Relaxed crystal structures

ZrP2O7 (Pnnm), relaxed in PBE0:
{"group": "Pnnm", "cell": {"a": 6.785, "b": 8.467, "c": 5.43}, "sites": [["Zr", "2a", 0, 0, 0], ["P", "4g", 0.1889, 0.3931, 0], ["O", "2c", 0, 0.5, 0], ["O", "4g", 0.1188, 0.2242, 0], ["O", "8h", 0.1978, 0.933, 0.2691]]}

Zr7Nb(P2O7)8 (P-1), relaxed in PBE0:
{"group": "P-1", "cell": {"a": 10.745, "b": 11.968, "c": 11.991, "alpha": 67.68, "beta": 63.52, "gamma": 63.35}, "sites": [["Zr", "1a", 0, 0, 0], ["Zr", "1b", 0, 0, 0.5], ["Zr", "1c", 0, 0.5, 0], ["Zr", "1d", 0.5, 0, 0], ["Zr", "1e", 0.5, 0.5, 0], ["Zr", "1f", 0.5, 0, 0.5], ["Zr", "1g", 0, 0.5, 0.5], ["Nb", "1h", 0.5, 0.5, 0.5], ["P", "2i", 0.1958, 0.8983, 0.2093], ["P", "2i", 0.1977, 0.7105, 0.8847], ["P", "2i", 0.1992, 0.403, 0.7077], ["P", "2i", 0.206, 0.2087, 0.387], ["P", "2i", 0.3031, 0.1079, 0.7895], ["P", "2i", 0.3041, 0.6046, 0.2929], ["P", "2i", 0.3067, 0.7885, 0.5902], ["P", "2i", 0.3116, 0.2921, 0.0952], ["O", "2i", 0.0855, 0.6501, 0.9168], ["O", "2i", 0.0895, 0.4489, 0.8276], ["O", "2i", 0.0969, 0.9549, 0.3247], ["O", "2i", 0.1123, 0.908, 0.1308], ["O", "2i", 0.1168, 0.3368, 0.4244], ["O", "2i", 0.1187, 0.1184, 0.4479], ["O", "2i", 0.1236, 0.4192, 0.6192], ["O", "2i", 0.1245, 0.843, 0.9132], ["O", "2i", 0.1561, 0.0888, 0.875], ["O", "2i", 0.1575, 0.5828, 0.3606], ["O", "2i", 0.1581, 0.8477, 0.572], ["O", "2i", 0.1877, 0.3853, 0.0441], ["O", "2i", 0.2363, 0.2324, 0.2391], ["O", "2i", 0.2757, 0.7523, 0.2626], ["O", "2i", 0.2814, 0.2554, 0.7513], ["O", "2i", 0.286, 0.7227, 0.7361], ["O", "2i", 0.3162, 0.4653, 0.6424], ["O", "2i", 0.3162, 0.6236, 0.9453], ["O", "2i", 0.3173, 0.9547, 0.1308], ["O", "2i", 0.3533, 0.1481, 0.4081], ["O", "2i", 0.3649, 0.065, 0.6665], ["O", "2i", 0.3762, 0.8876, 0.5557], ["O", "2i", 0.3899, 0.5627, 0.1681], ["O", "2i", 0.3982, 0.5438, 0.3781], ["O", "2i", 0.3998, 0.1835, 0.0271], ["O", "2i", 0.4076, 0.3565, 0.0896], ["O", "2i", 0.4105, 0.6858, 0.5159], ["O", "2i", 0.4136, 0.0472, 0.8587]]}

CrZr7(P2O7)8 (P-1), relaxed in PBE0:
{"group": "P-1", "cell": {"a": 10.633, "b": 11.818, "c": 11.859, "alpha": 67.82, "beta": 63.68, "gamma": 63.42}, "sites": [["Cr", "1a", 0, 0, 0], ["Zr", "1b", 0, 0, 0.5], ["Zr", "1c", 0, 0.5, 0], ["Zr", "1d", 0.5, 0, 0], ["Zr", "1e", 0.5, 0.5, 0], ["Zr", "1f", 0.5, 0, 0.5], ["Zr", "1g", 0, 0.5, 0.5], ["Zr", "1h", 0.5, 0.5, 0.5], ["P", "2i", 0.1867, 0.2082, 0.4058], ["P", "2i", 0.187, 0.7201, 0.9167], ["P", "2i", 0.1911, 0.8981, 0.2018], ["P", "2i", 0.1951, 0.3959, 0.711], ["P", "2i", 0.2863, 0.0993, 0.7973], ["P", "2i", 0.2911, 0.2923, 0.1154], ["P", "2i", 0.3014, 0.788, 0.6204], ["P", "2i", 0.3042, 0.6042, 0.2902], ["O", "2i", 0.0776, 0.4624, 0.6467], ["O", "2i", 0.0854, 0.1504, 0.4066], ["O", "2i", 0.0864, 0.828, 0.9894], ["O", "2i", 0.0985, 0.9651, 0.1142], ["O", "2i", 0.105, 0.3095, 0.4849], ["O", "2i", 0.1057, 0.9379, 0.3297], ["O", "2i", 0.111, 0.6219, 0.9616], ["O", "2i", 0.1433, 0.3491, 0.0933], ["O", "2i", 0.1476, 0.4457, 0.8286], ["O", "2i", 0.1684, 0.0359, 0.8584], ["O", "2i", 0.1861, 0.5422, 0.3715], ["O", "2i", 0.1877, 0.8767, 0.553], ["O", "2i", 0.2006, 0.2501, 0.7617], ["O", "2i", 0.205, 0.7815, 0.7694], ["O", "2i", 0.2184, 0.7482, 0.2309], ["O", "2i", 0.2567, 0.279, 0.2633], ["O", "2i", 0.3157, 0.1055, 0.4475], ["O", "2i", 0.3379, 0.6605, 0.9331], ["O", "2i", 0.3426, 0.9145, 0.1389], ["O", "2i", 0.3464, 0.4039, 0.6177], ["O", "2i", 0.3673, 0.0786, 0.8851], ["O", "2i", 0.3717, 0.6515, 0.5975], ["O", "2i", 0.3776, 0.3848, 0.0491], ["O", "2i", 0.382, 0.1604, 0.0833], ["O", "2i", 0.3845, 0.6034, 0.3686], ["O", "2i", 0.3941, 0.0601, 0.6718], ["O", "2i", 0.409, 0.5413, 0.1777], ["O", "2i", 0.418, 0.8449, 0.5895]]}

Zr7Ge(P2O7)8 (P-1), relaxed in PBE0:
{"group": "P-1", "cell": {"a": 10.616, "b": 11.692, "c": 11.842, "alpha": 88.64, "beta": 63.66, "gamma": 63.78}, "sites": [["Zr", "1a", 0, 0, 0], ["Zr", "1b", 0, 0, 0.5], ["Zr", "1c", 0, 0.5, 0], ["Zr", "1d", 0.5, 0, 0], ["Zr", "1e", 0.5, 0.5, 0], ["Zr", "1f", 0.5, 0, 0.5], ["Zr", "1g", 0, 0.5, 0.5], ["Ge", "1h", 0.5, 0.5, 0.5], ["P", "2i", 0.0933, 0.2082, 0.6197], ["P", "2i", 0.1016, 0.0943, 0.2081], ["P", "2i", 0.1062, 0.7088, 0.0882], ["P", "2i", 0.1094, 0.6105, 0.7039], ["P", "2i", 0.3938, 0.7787, 0.4182], ["P", "2i", 0.4027, 0.4129, 0.3012], ["P", "2i", 0.4102, 0.2876, 0.8783], ["P", "2i", 0.4095, 0.8828, 0.789], ["O", "2i", 0.0141, 0.782, 0.2329], ["O", "2i", 0.033, 0.3423, 0.5898], ["O", "2i", 0.0375, 0.5851, 0.6279], ["O", "2i", 0.0465, 0.7635, 0.7309], ["O", "2i", 0.0536, 0.5749, 0.8344], ["O", "2i", 0.0564, 0.8096, 0.0135], ["O", "2i", 0.0613, 0.6047, 0.0817], ["O", "2i", 0.0626, 0.0244, 0.1338], ["O", "2i", 0.0692, 0.1171, 0.5538], ["O", "2i", 0.1088, 0.0313, 0.319], ["O", "2i", 0.2187, 0.8368, 0.4557], ["O", "2i", 0.2291, 0.9483, 0.8571], ["O", "2i", 0.2355, 0.3477, 0.9134], ["O", "2i", 0.2452, 0.4128, 0.3811], ["O", "2i", 0.2535, 0.1009, 0.1225], ["O", "2i", 0.264, 0.1495, 0.595], ["O", "2i", 0.2816, 0.654, 0.0458], ["O", "2i", 0.2898, 0.549, 0.632], ["O", "2i", 0.4068, 0.4721, 0.186], ["O", "2i", 0.4352, 0.8812, 0.4403], ["O", "2i", 0.4402, 0.3721, 0.9466], ["O", "2i", 0.4441, 0.4805, 0.3759], ["O", "2i", 0.444, 0.6721, 0.489], ["O", "2i", 0.4599, 0.7337, 0.7527], ["O", "2i", 0.4737, 0.8985, 0.8759], ["O", "2i", 0.4749, 0.9257, 0.6643], ["O", "2i", 0.476, 0.1486, 0.8976], ["O", "2i", 0.4945, 0.7135, 0.2699]]}

Zr7Re(P2O7)8 (P-1), relaxed in PBE0:
{"group": "P-1", "cell": {"a": 10.698, "b": 11.913, "c": 11.94, "alpha": 67.72, "beta": 63.56, "gamma": 63.39}, "sites": [["Zr", "1a", 0, 0, 0], ["Zr", "1b", 0, 0, 0.5], ["Zr", "1c", 0, 0.5, 0], ["Zr", "1d", 0.5, 0, 0], ["Zr", "1e", 0.5, 0.5, 0], ["Zr", "1f", 0.5, 0, 0.5], ["Zr", "1g", 0, 0.5, 0.5], ["Re", "1h", 0.5, 0.5, 0.5], ["P", "2i", 0.1953, 0.8979, 0.2101], ["P", "2i", 0.198, 0.7113, 0.8821], ["P", "2i", 0.2052, 0.4044, 0.7053], ["P", "2i", 0.2071, 0.208, 0.3866], ["P", "2i", 0.3023, 0.1086, 0.7891], ["P", "2i", 0.3039, 0.6043, 0.2943], ["P", "2i", 0.3091, 0.7857, 0.5866], ["P", "2i", 0.3119, 0.2924, 0.0956], ["O", "2i", 0.083, 0.6526, 0.9156], ["O", "2i", 0.0915, 0.9597, 0.3223], ["O", "2i", 0.0934, 0.4482, 0.8263], ["O", "2i", 0.1157, 0.904, 0.1292], ["O", "2i", 0.1168, 0.3365, 0.4242], ["O", "2i", 0.1212, 0.1159, 0.4497], ["O", "2i", 0.1269, 0.8456, 0.9077], ["O", "2i", 0.1316, 0.4236, 0.6135], ["O", "2i", 0.1528, 0.0943, 0.8765], ["O", "2i", 0.1553, 0.5842, 0.3569], ["O", "2i", 0.1608, 0.8429, 0.5672], ["O", "2i", 0.1881, 0.3882, 0.0445], ["O", "2i", 0.2351, 0.2305, 0.239], ["O", "2i", 0.2737, 0.7529, 0.2695], ["O", "2i", 0.2877, 0.2556, 0.746], ["O", "2i", 0.2877, 0.7204, 0.733], ["O", "2i", 0.3158, 0.6234, 0.9439], ["O", "2i", 0.3174, 0.9546, 0.1319], ["O", "2i", 0.3232, 0.4664, 0.6466], ["O", "2i", 0.3559, 0.1492, 0.4057], ["O", "2i", 0.3605, 0.0631, 0.6677], ["O", "2i", 0.3778, 0.8863, 0.5503], ["O", "2i", 0.3902, 0.5678, 0.1659], ["O", "2i", 0.3964, 0.5375, 0.3807], ["O", "2i", 0.4001, 0.1852, 0.025], ["O", "2i", 0.4078, 0.3554, 0.0937], ["O", "2i", 0.4139, 0.0458, 0.8581], ["O", "2i", 0.4163, 0.6825, 0.5119]]}

CrZr7(P2O7)8 (P-1), relaxed in PBEsol:
{"group": "P-1", "cell": {"a": 10.623, "b": 11.805, "c": 11.85, "alpha": 67.74, "beta": 63.72, "gamma": 63.43}, "sites": [["Cr", "1a", 0, 0, 0], ["Zr", "1b", 0, 0, 0.5], ["Zr", "1c", 0, 0.5, 0], ["Zr", "1d", 0.5, 0, 0], ["Zr", "1e", 0.5, 0.5, 0], ["Zr", "1f", 0.5, 0, 0.5], ["Zr", "1g", 0, 0.5, 0.5], ["Zr", "1h", 0.5, 0.5, 0.5], ["P", "2i", 0.1847, 0.208, 0.4078], ["P", "2i", 0.1873, 0.7199, 0.9181], ["P", "2i", 0.192, 0.8979, 0.2014], ["P", "2i", 0.194, 0.396, 0.7111], ["P", "2i", 0.2854, 0.0982, 0.7975], ["P", "2i", 0.2894, 0.2924, 0.1172], ["P", "2i", 0.3018, 0.788, 0.6211], ["P", "2i", 0.3048, 0.604, 0.2905], ["O", "2i", 0.0731, 0.4659, 0.6488], ["O", "2i", 0.082, 0.1528, 0.4048], ["O", "2i", 0.0841, 0.8251, 0.995], ["O", "2i", 0.1016, 0.9692, 0.1105], ["O", "2i", 0.103, 0.3082, 0.4896], ["O", "2i", 0.1048, 0.9384, 0.3299], ["O", "2i", 0.1145, 0.6181, 0.9627], ["O", "2i", 0.1391, 0.3476, 0.0976], ["O", "2i", 0.1505, 0.4429, 0.8306], ["O", "2i", 0.1689, 0.0319, 0.8555], ["O", "2i", 0.1889, 0.5382, 0.3735], ["O", "2i", 0.1895, 0.8782, 0.5509], ["O", "2i", 0.1966, 0.2495, 0.7603], ["O", "2i", 0.201, 0.7843, 0.7704], ["O", "2i", 0.214, 0.7478, 0.2307], ["O", "2i", 0.2582, 0.2805, 0.2654], ["O", "2i", 0.313, 0.1022, 0.4512], ["O", "2i", 0.3408, 0.6626, 0.9317], ["O", "2i", 0.3463, 0.4035, 0.6155], ["O", "2i", 0.3465, 0.9106, 0.1408], ["O", "2i", 0.3632, 0.079, 0.8885], ["O", "2i", 0.3715, 0.6497, 0.5996], ["O", "2i", 0.3751, 0.387, 0.0484], ["O", "2i", 0.3816, 0.1592, 0.0854], ["O", "2i", 0.3848, 0.607, 0.3682], ["O", "2i", 0.3976, 0.0591, 0.6719], ["O", "2i", 0.4111, 0.541, 0.1774], ["O", "2i", 0.4207, 0.8431, 0.5916]]}

Zr7W(P2O7)8 (P-1), relaxed in PBE0:
{"group": "P-1", "cell": {"a": 10.715, "b": 11.887, "c": 11.931, "alpha": 67.67, "beta": 64.09, "gamma": 63.66}, "sites": [["Zr", "1a", 0, 0, 0], ["Zr", "1b", 0, 0, 0.5], ["Zr", "1c", 0, 0.5, 0], ["Zr", "1d", 0.5, 0, 0], ["Zr", "1e", 0.5, 0.5, 0], ["Zr", "1f", 0.5, 0, 0.5], ["Zr", "1g", 0, 0.5, 0.5], ["W", "1h", 0.5, 0.5, 0.5], ["P", "2i", 0.191, 0.2088, 0.4018], ["P", "2i", 0.1983, 0.8875, 0.2108], ["P", "2i", 0.2056, 0.7108, 0.8877], ["P", "2i", 0.2065, 0.404, 0.7043], ["P", "2i", 0.2955, 0.2917, 0.1087], ["P", "2i", 0.3014, 0.593, 0.2958], ["P", "2i", 0.3037, 0.1087, 0.7884], ["P", "2i", 0.3151, 0.7856, 0.5925], ["O", "2i", 0.0818, 0.1534, 0.4144], ["O", "2i", 0.1056, 0.9471, 0.3256], ["O", "2i", 0.1065, 0.8977, 0.138], ["O", "2i", 0.1117, 0.8435, 0.914], ["O", "2i", 0.1136, 0.4699, 0.6175], ["O", "2i", 0.1186, 0.6194, 0.9473], ["O", "2i", 0.1207, 0.3185, 0.4672], ["O", "2i", 0.1227, 0.4348, 0.8343], ["O", "2i", 0.149, 0.3486, 0.0865], ["O", "2i", 0.1517, 0.5777, 0.3496], ["O", "2i", 0.1685, 0.0729, 0.8805], ["O", "2i", 0.1831, 0.8873, 0.5553], ["O", "2i", 0.2467, 0.2556, 0.7192], ["O", "2i", 0.256, 0.7217, 0.7386], ["O", "2i", 0.2633, 0.2678, 0.2567], ["O", "2i", 0.277, 0.7412, 0.2678], ["O", "2i", 0.3169, 0.1066, 0.4472], ["O", "2i", 0.3228, 0.9397, 0.1222], ["O", "2i", 0.344, 0.6557, 0.9226], ["O", "2i", 0.3505, 0.4308, 0.649], ["O", "2i", 0.3788, 0.3854, 0.0473], ["O", "2i", 0.3798, 0.6783, 0.5236], ["O", "2i", 0.3866, 0.0394, 0.6806], ["O", "2i", 0.3871, 0.5233, 0.3876], ["O", "2i", 0.3865, 0.553, 0.17], ["O", "2i", 0.3891, 0.1642, 0.0712], ["O", "2i", 0.4013, 0.0931, 0.8577], ["O", "2i", 0.4284, 0.841, 0.5707]]}

Zr7Ti(P2O7)8 (P-1), relaxed in PBE0:
{"group": "P-1", "cell": {"a": 10.684, "b": 11.901, "c": 11.942, "alpha": 67.78, "beta": 63.52, "gamma": 63.5}, "sites": [["Zr", "1a", 0, 0, 0], ["Zr", "1b", 0, 0, 0.5], ["Zr", "1c", 0, 0.5, 0], ["Zr", "1d", 0.5, 0, 0], ["Zr", "1e", 0.5, 0.5, 0], ["Zr", "1f", 0.5, 0, 0.5], ["Zr", "1g", 0, 0.5, 0.5], ["Ti", "1h", 0.5, 0.5, 0.5], ["P", "2i", 0.1947, 0.8966, 0.2093], ["P", "2i", 0.1988, 0.7113, 0.8825], ["P", "2i", 0.2072, 0.2083, 0.3874], ["P", "2i", 0.2085, 0.3979, 0.7049], ["P", "2i", 0.3072, 0.1018, 0.7895], ["P", "2i", 0.3084, 0.6029, 0.2955], ["P", "2i", 0.3095, 0.7841, 0.5868], ["P", "2i", 0.3112, 0.2912, 0.0962], ["O", "2i", 0.086, 0.6515, 0.9118], ["O", "2i", 0.0988, 0.9571, 0.3233], ["O", "2i", 0.1063, 0.4388, 0.8298], ["O", "2i", 0.1066, 0.9017, 0.1365], ["O", "2i", 0.1176, 0.3392, 0.4195], ["O", "2i", 0.1189, 0.1177, 0.4519], ["O", "2i", 0.1237, 0.4197, 0.6211], ["O", "2i", 0.1255, 0.8442, 0.9114], ["O", "2i", 0.159, 0.0887, 0.8835], ["O", "2i", 0.1588, 0.8446, 0.5714], ["O", "2i", 0.1596, 0.5826, 0.3642], ["O", "2i", 0.1811, 0.3903, 0.0554], ["O", "2i", 0.2439, 0.2229, 0.2397], ["O", "2i", 0.2788, 0.7521, 0.2644], ["O", "2i", 0.2912, 0.7261, 0.7336], ["O", "2i", 0.2928, 0.2487, 0.7398], ["O", "2i", 0.3144, 0.9553, 0.1237], ["O", "2i", 0.3151, 0.6228, 0.9457], ["O", "2i", 0.3292, 0.458, 0.6365], ["O", "2i", 0.3532, 0.1504, 0.4113], ["O", "2i", 0.3576, 0.0514, 0.6726], ["O", "2i", 0.3874, 0.8807, 0.5397], ["O", "2i", 0.3904, 0.5619, 0.1692], ["O", "2i", 0.3926, 0.1877, 0.0208], ["O", "2i", 0.4054, 0.5417, 0.378], ["O", "2i", 0.4065, 0.6732, 0.5207], ["O", "2i", 0.4122, 0.3519, 0.0898], ["O", "2i", 0.425, 0.0419, 0.8517]]}

Zr7Mo(P2O7)8 (P-1), relaxed in PBE0:
{"group": "P-1", "cell": {"a": 10.74, "b": 11.923, "c": 11.988, "alpha": 88.65, "beta": 63.41, "gamma": 63.27}, "sites": [["Zr", "1a", 0, 0, 0], ["Zr", "1b", 0, 0, 0.5], ["Zr", "1c", 0, 0.5, 0], ["Zr", "1d", 0.5, 0, 0], ["Zr", "1e", 0.5, 0.5, 0], ["Zr", "1f", 0.5, 0, 0.5], ["Zr", "1g", 0, 0.5, 0.5], ["Mo", "1h", 0.5, 0.5, 0.5], ["P", "2i", 0.0916, 0.708, 0.0981], ["P", "2i", 0.0954, 0.0987, 0.2106], ["P", "2i", 0.0946, 0.2076, 0.6108], ["P", "2i", 0.1033, 0.6053, 0.7068], ["P", "2i", 0.395, 0.7864, 0.4141], ["P", "2i", 0.4029, 0.4018, 0.2946], ["P", "2i", 0.4093, 0.8916, 0.79], ["P", "2i", 0.4191, 0.2891, 0.8821], ["O", "2i", 0.0014, 0.6426, 0.0937], ["O", "2i", 0.0195, 0.7726, 0.2416], ["O", "2i", 0.0328, 0.7555, 0.7232], ["O", "2i", 0.0374, 0.3364, 0.5748], ["O", "2i", 0.0376, 0.0522, 0.1382], ["O", "2i", 0.046, 0.575, 0.8376], ["O", "2i", 0.0471, 0.5661, 0.6274], ["O", "2i", 0.0719, 0.1151, 0.5485], ["O", "2i", 0.0738, 0.8153, 0.0274], ["O", "2i", 0.0932, 0.0316, 0.3188], ["O", "2i", 0.2252, 0.8422, 0.4403], ["O", "2i", 0.2296, 0.9543, 0.8656], ["O", "2i", 0.241, 0.3775, 0.9377], ["O", "2i", 0.2406, 0.4101, 0.3679], ["O", "2i", 0.2564, 0.0881, 0.1243], ["O", "2i", 0.2634, 0.1503, 0.5884], ["O", "2i", 0.2654, 0.614, 0.0508], ["O", "2i", 0.2822, 0.5517, 0.641], ["O", "2i", 0.4269, 0.4456, 0.1711], ["O", "2i", 0.4291, 0.8863, 0.4483], ["O", "2i", 0.4342, 0.4715, 0.3725], ["O", "2i", 0.4348, 0.68, 0.485], ["O", "2i", 0.4609, 0.156, 0.9102], ["O", "2i", 0.4639, 0.941, 0.6698], ["O", "2i", 0.4655, 0.7455, 0.7446], ["O", "2i", 0.4796, 0.9031, 0.8715], ["O", "2i", 0.4864, 0.2767, 0.7323], ["O", "2i", 0.4972, 0.3487, 0.9184]]}

MnZr7(P2O7)8 (P-1), relaxed in PBE0:
{"group": "P-1", "cell": {"a": 10.605, "b": 11.79, "c": 11.835, "alpha": 67.79, "beta": 63.63, "gamma": 63.41}, "sites": [["Mn", "1a", 0, 0, 0], ["Zr", "1b", 0, 0, 0.5], ["Zr", "1c", 0, 0.5, 0], ["Zr", "1d", 0.5, 0, 0], ["Zr", "1e", 0.5, 0.5, 0], ["Zr", "1f", 0.5, 0, 0.5], ["Zr", "1g", 0, 0.5, 0.5], ["Zr", "1h", 0.5, 0.5, 0.5], ["P", "2i", 0.1859, 0.2077, 0.4063], ["P", "2i", 0.1861, 0.7211, 0.9186], ["P", "2i", 0.1904, 0.8969, 0.2014], ["P", "2i", 0.1959, 0.3929, 0.7114], ["P", "2i", 0.2851, 0.0966, 0.7991], ["P", "2i", 0.2902, 0.2924, 0.1166], ["P", "2i", 0.3018, 0.7873, 0.6213], ["P", "2i", 0.3052, 0.6031, 0.2899], ["O", "2i", 0.0782, 0.4624, 0.6468], ["O", "2i", 0.0787, 0.8262, 0.9939], ["O", "2i", 0.0866, 0.1499, 0.4033], ["O", "2i", 0.0959, 0.9666, 0.1147], ["O", "2i", 0.1016, 0.3089, 0.4861], ["O", "2i", 0.1056, 0.9339, 0.331], ["O", "2i", 0.1156, 0.6194, 0.9582], ["O", "2i", 0.1405, 0.3486, 0.0973], ["O", "2i", 0.1493, 0.4391, 0.8312], ["O", "2i", 0.1687, 0.0301, 0.86], ["O", "2i", 0.1873, 0.5403, 0.3703], ["O", "2i", 0.1874, 0.8765, 0.5542], ["O", "2i", 0.1993, 0.2469, 0.7588], ["O", "2i", 0.2073, 0.7847, 0.7705], ["O", "2i", 0.2197, 0.7465, 0.2276], ["O", "2i", 0.2594, 0.2782, 0.2643], ["O", "2i", 0.3131, 0.1047, 0.4512], ["O", "2i", 0.3364, 0.6629, 0.9371], ["O", "2i", 0.3419, 0.9144, 0.1387], ["O", "2i", 0.3481, 0.4006, 0.6183], ["O", "2i", 0.3634, 0.0797, 0.8876], ["O", "2i", 0.3694, 0.6496, 0.6009], ["O", "2i", 0.3759, 0.3859, 0.0488], ["O", "2i", 0.3815, 0.1602, 0.084], ["O", "2i", 0.3817, 0.6052, 0.3704], ["O", "2i", 0.395, 0.0538, 0.6755], ["O", "2i", 0.4137, 0.5381, 0.1792], ["O", "2i", 0.4217, 0.8425, 0.5864]]}

Zr7V(P2O7)8 (P-1), relaxed in PBE0:
{"group": "P-1", "cell": {"a": 10.667, "b": 11.791, "c": 11.904, "alpha": 68.2, "beta": 63.4, "gamma": 63.68}, "sites": [["Zr", "1a", 0, 0, 0], ["Zr", "1b", 0, 0, 0.5], ["Zr", "1c", 0, 0.5, 0], ["Zr", "1d", 0.5, 0, 0], ["Zr", "1e", 0.5, 0.5, 0], ["Zr", "1f", 0.5, 0, 0.5], ["Zr", "1g", 0, 0.5, 0.5], ["V", "1h", 0.5, 0.5, 0.5], ["P", "2i", 0.1925, 0.9045, 0.2083], ["P", "2i", 0.2005, 0.4123, 0.7016], ["P", "2i", 0.2072, 0.7127, 0.8811], ["P", "2i", 0.2099, 0.2082, 0.3825], ["P", "2i", 0.2994, 0.1171, 0.7894], ["P", "2i", 0.3069, 0.2912, 0.0902], ["P", "2i", 0.3105, 0.61, 0.2959], ["P", "2i", 0.3111, 0.782, 0.5846], ["O", "2i", 0.0769, 0.9663, 0.3195], ["O", "2i", 0.0885, 0.4718, 0.8155], ["O", "2i", 0.1062, 0.6324, 0.9437], ["O", "2i", 0.1194, 0.1189, 0.4469], ["O", "2i", 0.1217, 0.3404, 0.4152], ["O", "2i", 0.1244, 0.415, 0.619], ["O", "2i", 0.1245, 0.8502, 0.9013], ["O", "2i", 0.1253, 0.9023, 0.1214], ["O", "2i", 0.1503, 0.0981, 0.8724], ["O", "2i", 0.1646, 0.5839, 0.3687], ["O", "2i", 0.1728, 0.8418, 0.5484], ["O", "2i", 0.1783, 0.3529, 0.0416], ["O", "2i", 0.245, 0.2231, 0.2349], ["O", "2i", 0.2656, 0.7157, 0.7325], ["O", "2i", 0.2759, 0.7609, 0.2685], ["O", "2i", 0.2792, 0.2657, 0.7574], ["O", "2i", 0.3088, 0.9698, 0.1365], ["O", "2i", 0.3191, 0.475, 0.629], ["O", "2i", 0.343, 0.6482, 0.9217], ["O", "2i", 0.3566, 0.1471, 0.4054], ["O", "2i", 0.3643, 0.0761, 0.6632], ["O", "2i", 0.3657, 0.3886, 0.0851], ["O", "2i", 0.3748, 0.8827, 0.5642], ["O", "2i", 0.3921, 0.5712, 0.1675], ["O", "2i", 0.4081, 0.0535, 0.8609], ["O", "2i", 0.4124, 0.5506, 0.3751], ["O", "2i", 0.4271, 0.1869, 0.0199], ["O", "2i", 0.4275, 0.6763, 0.5137]]}
